Relaxed structures: Nb11Mo

Films of Nb11Mo with (010) faces were cut to different thicknesses. Each has the bulk's composition, and bare surfaces. Indices refer to the conventional cell of the ordered crystal (Cmmm). On the cubic axes of the simpler crystal in which Nb and Mo aren't told apart, (010) is of the type {110}. The in-plane lattice was held at the bulk's, and all atoms relaxed.

Nb11Mo (Cmmm), relaxed in r2SCAN+D3(BJ)-ATM:
{"group": "Cmmm", "cell": {"a": 4.625, "b": 13.958, "c": 6.543}, "sites": [["Mo", "2d", 0, 0, 0.5], ["Nb", "2a", 0, 0, 0], ["Nb", "4i", 0, 0.3328, 0], ["Nb", "4j", 0, 0.3328, 0.5], ["Nb", "4l", 0, 0.5, 0.2546], ["Nb", "8n", 0, 0.1637, 0.2528]]}

The (010) surface of Nb11Mo (Cmmm), 6.9 Å film, relaxed in r2SCAN:
12
Lattice="6.5658 0 0 0 4.6473 0 0 0 17.6194" pbc="T T F"
Nb 0 0 6.544
Nb 3.283 0 6.514
Nb 1.672 2.324 6.568
Nb 4.893 2.324 6.568
Nb 1.661 0 8.81
Nb 4.905 0 8.81
Nb 0 2.324 8.81
Mo 3.283 2.324 8.81
Nb 0 0 11.076
Nb 3.283 0 11.105
Nb 1.672 2.324 11.051
Nb 4.893 2.324 11.051

The (010) surface of Nb11Mo (Cmmm), 6.9 Å film, relaxed in PBEsol:
12
Lattice="6.5023 0 0 0 4.6088 0 0 0 17.6194" pbc="T T F"
Nb 3.251 0 6.542
Nb 0 0 6.561
Nb 1.652 2.304 6.58
Nb 4.851 2.304 6.58
Nb 1.642 0 8.81
Nb 4.86 0 8.81
Nb 0 2.304 8.81
Mo 3.251 2.304 8.81
Nb 1.652 2.304 11.04
Nb 4.851 2.304 11.04
Nb 0 0 11.059
Nb 3.251 0 11.078

The (010) surface of Nb11Mo (Cmmm), 6.9 Å film, relaxed in r2SCAN+D3(BJ)-ATM:
12
Lattice="6.5431 0 0 0 4.6297 0 0 0 17.6194" pbc="T T F"
Nb 0 0 6.542
Nb 3.272 0 6.514
Nb 1.665 2.315 6.567
Nb 4.878 2.315 6.567
Nb 1.655 0 8.81
Nb 4.888 0 8.81
Nb 0 2.315 8.81
Mo 3.272 2.315 8.81
Nb 0 0 11.077
Nb 3.272 0 11.105
Nb 1.665 2.315 11.053
Nb 4.878 2.315 11.053

The (010) surface of Nb11Mo (Cmmm), 13.8 Å film, relaxed in r2SCAN:
24
Lattice="6.5658 0 0 0 4.6473 0 0 0 24.5414" pbc="T T F"
Nb 3.283 0 6.509
Nb 0 0 6.568
Nb 1.677 2.324 6.579
Nb 4.888 2.324 6.579
Nb 1.666 0 8.774
Nb 4.9 0 8.774
Nb 0 2.324 8.787
Mo 3.283 2.324 8.774
Nb 0 0 11.122
Nb 3.283 0 11.118
Nb 1.656 2.324 11.084
Nb 4.91 2.324 11.084
Nb 0 2.324 13.42
Nb 3.283 2.324 13.423
Nb 1.656 0 13.458
Nb 4.91 0 13.458
Nb 0 0 15.755
Mo 3.283 0 15.767
Nb 1.666 2.324 15.767
Nb 4.9 2.324 15.767
Nb 1.677 0 17.963
Nb 4.888 0 17.963
Nb 0 2.324 17.974
Nb 3.283 2.324 18.033

The (010) surface of Nb11Mo (Cmmm), 13.8 Å film, relaxed in PBEsol:
24
Lattice="6.5023 0 0 0 4.6088 0 0 0 24.5414" pbc="T T F"
Nb 0 0 6.608
Nb 3.251 0 6.564
Nb 1.656 2.304 6.62
Nb 4.847 2.304 6.62
Nb 1.646 0 8.805
Nb 4.857 0 8.805
Nb 0 2.304 8.816
Mo 3.251 2.304 8.802
Nb 0 0 11.131
Nb 3.251 0 11.12
Nb 1.638 2.304 11.098
Nb 4.864 2.304 11.098
Nb 1.638 0 13.443
Nb 4.864 0 13.443
Nb 0 2.304 13.41
Nb 3.251 2.304 13.421
Nb 0 0 15.725
Mo 3.251 0 15.739
Nb 1.646 2.304 15.736
Nb 4.857 2.304 15.736
Nb 1.656 0 17.922
Nb 4.847 0 17.922
Nb 0 2.304 17.934
Nb 3.251 2.304 17.978

The (010) surface of Nb11Mo (Cmmm), 13.8 Å film, relaxed in r2SCAN+D3(BJ)-ATM:
24
Lattice="6.5431 0 0 0 4.6297 0 0 0 24.5414" pbc="T T F"
Nb 3.272 0 6.516
Nb 0 0 6.571
Nb 1.669 2.315 6.583
Nb 4.874 2.315 6.583
Nb 1.659 0 8.785
Nb 4.884 0 8.785
Nb 0 2.315 8.798
Mo 3.272 2.315 8.784
Nb 0 0 11.125
Nb 3.272 0 11.12
Nb 1.65 2.315 11.087
Nb 4.893 2.315 11.087
Nb 0 2.315 13.417
Nb 3.272 2.315 13.421
Nb 1.65 0 13.454
Nb 4.893 0 13.454
Nb 0 0 15.743
Mo 3.272 0 15.758
Nb 1.659 2.315 15.756
Nb 4.884 2.315 15.756
Nb 1.669 0 17.959
Nb 4.874 0 17.959
Nb 0 2.315 17.97
Nb 3.272 2.315 18.026

The (010) surface of Nb11Mo (Cmmm), 20.8 Å film, relaxed in r2SCAN:
36
Lattice="6.5658 0 0 0 4.6473 0 0 0 31.4634" pbc="T T F"
Nb 0 0 6.523
Nb 3.283 0 6.461
Nb 1.678 2.324 6.529
Nb 4.888 2.324 6.529
Nb 1.667 0 8.732
Nb 4.899 0 8.732
Nb 0 2.324 8.739
Mo 3.283 2.324 8.727
Nb 1.658 2.324 11.04
Nb 4.908 2.324 11.04
Nb 0 0 11.085
Nb 3.283 0 11.08
Nb 1.658 0 13.437
Nb 4.908 0 13.437
Nb 0 2.324 13.392
Nb 3.283 2.324 13.384
Nb 0 0 15.732
Mo 3.283 0 15.732
Nb 1.675 2.324 15.732
Nb 4.891 2.324 15.732
Nb 1.658 0 18.026
Nb 4.908 0 18.026
Nb 0 2.324 18.072
Nb 3.283 2.324 18.079
Nb 0 0 20.378
Nb 3.283 0 20.383
Nb 1.658 2.324 20.424
Nb 4.908 2.324 20.424
Nb 1.667 0 22.732
Nb 4.899 0 22.732
Nb 0 2.324 22.724
Mo 3.283 2.324 22.736
Nb 0 0 24.94
Nb 1.678 2.324 24.935
Nb 4.888 2.324 24.935
Nb 3.283 0 25.003

The (010) surface of Nb11Mo (Cmmm), 20.8 Å film, relaxed in PBEsol:
36
Lattice="6.5023 0 0 0 4.6088 0 0 0 31.4634" pbc="T T F"
Nb 0 0 6.603
Nb 3.251 0 6.554
Nb 1.656 2.304 6.61
Nb 4.846 2.304 6.61
Nb 1.647 0 8.802
Nb 4.855 0 8.802
Nb 0 2.304 8.808
Mo 3.251 2.304 8.796
Nb 0 0 11.136
Nb 3.251 0 11.123
Nb 1.64 2.304 11.097
Nb 4.863 2.304 11.097
Nb 0 2.304 13.423
Nb 3.251 2.304 13.42
Nb 1.641 0 13.457
Nb 4.861 0 13.457
Nb 0 0 15.732
Mo 3.251 0 15.732
Nb 1.653 2.304 15.732
Nb 4.849 2.304 15.732
Nb 1.641 0 18.007
Nb 4.861 0 18.007
Nb 0 2.304 18.04
Nb 3.251 2.304 18.043
Nb 0 0 20.327
Nb 3.251 0 20.341
Nb 1.64 2.304 20.366
Nb 4.863 2.304 20.366
Nb 1.647 0 22.661
Nb 4.855 0 22.661
Nb 0 2.304 22.655
Mo 3.251 2.304 22.668
Nb 0 0 24.861
Nb 3.251 0 24.91
Nb 1.656 2.304 24.853
Nb 4.846 2.304 24.853

The (010) surface of Nb11Mo (Cmmm), 20.8 Å film, relaxed in r2SCAN+D3(BJ)-ATM:
36
Lattice="6.5431 0 0 0 4.6297 0 0 0 31.4634" pbc="T T F"
Nb 0 0 6.538
Nb 3.272 0 6.479
Nb 1.67 2.315 6.545
Nb 4.873 2.315 6.545
Mo 3.272 2.315 8.749
Nb 1.66 0 8.754
Nb 4.883 0 8.754
Nb 0 2.315 8.762
Nb 0 0 11.099
Nb 3.272 0 11.094
Nb 1.652 2.315 11.055
Nb 4.891 2.315 11.055
Nb 1.652 0 13.443
Nb 4.891 0 13.443
Nb 0 2.315 13.399
Nb 3.272 2.315 13.393
Nb 0 0 15.732
Mo 3.272 0 15.732
Nb 1.668 2.315 15.732
Nb 4.875 2.315 15.732
Nb 1.652 0 18.02
Nb 4.891 0 18.02
Nb 0 2.315 18.064
Nb 3.272 2.315 18.07
Nb 0 0 20.364
Nb 3.272 0 20.37
Nb 1.652 2.315 20.408
Nb 4.891 2.315 20.408
Nb 1.66 0 22.71
Nb 4.883 0 22.71
Nb 0 2.315 22.701
Mo 3.272 2.315 22.714
Nb 0 0 24.926
Nb 1.67 2.315 24.918
Nb 4.873 2.315 24.918
Nb 3.272 0 24.985
